Relaxed structures: I41/amd Sn(100) on Pm-3m NbO(110)

4 cells of Sn(100) on 3 of NbO(110), with [010] along [1-10]; the film is strained by +2.0% and −0.9% in the plane and −0.8% along its normal. The learned potential PET-MAD placed the film on the substrate, for up to three pairs of terminations. DFT then relaxed up to 6 Å on each side of the interface, with the rest of the substrate held and the rest of the film rigid, and the same atoms of each slab alone.

The interface (Nb36O36Sn32), relaxed in r2SCAN+rVV10:
104
Lattice="0 5.9516 0 -12.6252 0 0 0 0 35.84" pbc="T T F"
O -8.426 1.115 6.666
O -4.218 1.115 6.666
O -0.009 1.115 6.666
Nb -10.526 1.368 7.091
Nb -6.318 1.368 7.091
Nb -2.109 1.368 7.091
O -10.533 2.928 8.253
O -6.324 2.928 8.253
O -2.116 2.928 8.253
Nb -8.42 0.096 8.416
Nb -4.211 0.096 8.416
Nb -0.003 0.096 8.416
O -8.425 4.314 9.568
O -4.216 4.314 9.568
O -0.008 4.314 9.568
Nb -10.525 1.416 9.735
Nb -6.317 1.416 9.735
Nb -2.108 1.416 9.735
Nb -10.528 4.387 9.698
Nb -6.32 4.387 9.698
Nb -2.111 4.387 9.698
O -8.419 1.402 9.914
O -4.211 1.402 9.914
O -0.002 1.402 9.914
O -10.527 5.912 11.24
O -6.319 5.912 11.24
O -2.11 5.912 11.24
Nb -12.622 3.01 11.259
Nb -8.413 3.01 11.259
Nb -4.205 3.01 11.259
Nb -10.521 1.488 12.739
O -8.417 1.488 12.739
Nb -6.313 1.488 12.739
O -4.208 1.488 12.739
Nb -2.104 1.488 12.739
O 0 1.488 12.739
Nb -10.521 4.464 12.739
O -8.417 4.464 12.739
Nb -6.313 4.464 12.739
O -4.208 4.464 12.739
Nb -2.104 4.464 12.739
O 0 4.464 12.739
Nb -8.417 0.023 14.218
Nb -4.19 0.025 14.242
Nb -0.018 0.023 14.246
O -2.104 2.944 14.23
O -10.521 2.961 14.181
O -6.313 2.965 14.18
O -8.416 4.396 15.622
O -4.208 4.397 15.642
O 0 4.399 15.649
Nb -10.512 1.462 15.676
Nb -6.325 1.461 15.664
Nb -10.515 4.379 15.704
Nb -6.319 4.378 15.71
O -12.621 1.447 15.815
O -4.212 1.45 15.806
Nb -2.103 1.405 15.79
O -8.417 1.471 15.77
Nb -2.105 4.4 15.753
O -10.475 5.926 16.98
O -6.338 5.935 16.98
Nb -4.304 3.078 17.248
O -2.111 5.895 17.176
Nb -12.524 3.078 17.264
Nb -8.421 3.112 17.273
O -12.586 4.689 18.467
O -8.397 4.704 18.512
Nb -6.315 4.709 18.534
O -4.258 4.669 18.476
Nb -2.102 4.43 18.616
Nb -10.508 4.755 18.568
Sn -10.367 1.819 19.187
Sn -6.503 1.767 19.169
Sn -0.617 2.067 20.196
Sn -3.623 2.234 20.229
Sn -0.336 5.111 21.088
Sn -3.462 5.385 21.125
Sn -9.575 5.045 21.306
Sn -6.479 3.981 21.394
Sn -7.428 1.151 22.133
Sn -10.801 1.958 22.401
Sn -4.218 2.603 23.313
Sn -1.101 2.533 23.521
Sn -1.913 5.513 23.736
Sn -5.276 5.622 23.738
Sn -8.517 3.427 23.847
Sn -11.269 5.189 23.822
Sn -9.967 2.726 26.581
Sn -6.811 2.726 26.581
Sn -3.655 2.726 26.581
Sn -0.498 2.726 26.581
Sn -9.684 5.705 26.58
Sn -6.527 5.705 26.58
Sn -3.371 5.705 26.58
Sn -0.215 5.705 26.58
Sn -11.408 2.739 29.306
Sn -8.251 2.739 29.306
Sn -5.095 2.739 29.306
Sn -1.939 2.739 29.306
Sn -11.415 5.711 29.305
Sn -8.259 5.711 29.305
Sn -5.102 5.711 29.305
Sn -1.946 5.711 29.305

The strained slab of I41/amd Sn(100) alone (Sn32), relaxed in r2SCAN+rVV10:
32
Lattice="0 5.9516 0 -12.6252 0 0 0 0 21.6" pbc="T T F"
Sn -9.777 2.845 6.608
Sn -6.622 2.846 6.604
Sn -3.465 2.845 6.604
Sn -0.309 2.848 6.604
Sn -9.773 5.82 6.605
Sn -6.615 5.821 6.604
Sn -3.46 5.821 6.604
Sn -0.303 5.822 6.606
Sn -11.289 2.835 9.323
Sn -8.132 2.836 9.325
Sn -4.975 2.834 9.322
Sn -1.818 2.837 9.323
Sn -11.406 5.811 9.322
Sn -8.251 5.81 9.322
Sn -5.093 5.81 9.322
Sn -1.938 5.81 9.321
Sn -9.908 2.832 12.271
Sn -6.751 2.832 12.271
Sn -3.595 2.832 12.271
Sn -0.439 2.832 12.271
Sn -9.624 5.811 12.269
Sn -6.468 5.811 12.269
Sn -3.312 5.811 12.269
Sn -0.155 5.811 12.269
Sn -11.348 2.845 14.996
Sn -8.192 2.845 14.996
Sn -5.035 2.845 14.996
Sn -1.879 2.845 14.996
Sn -11.355 5.817 14.995
Sn -8.199 5.817 14.995
Sn -5.043 5.817 14.995
Sn -1.887 5.817 14.995
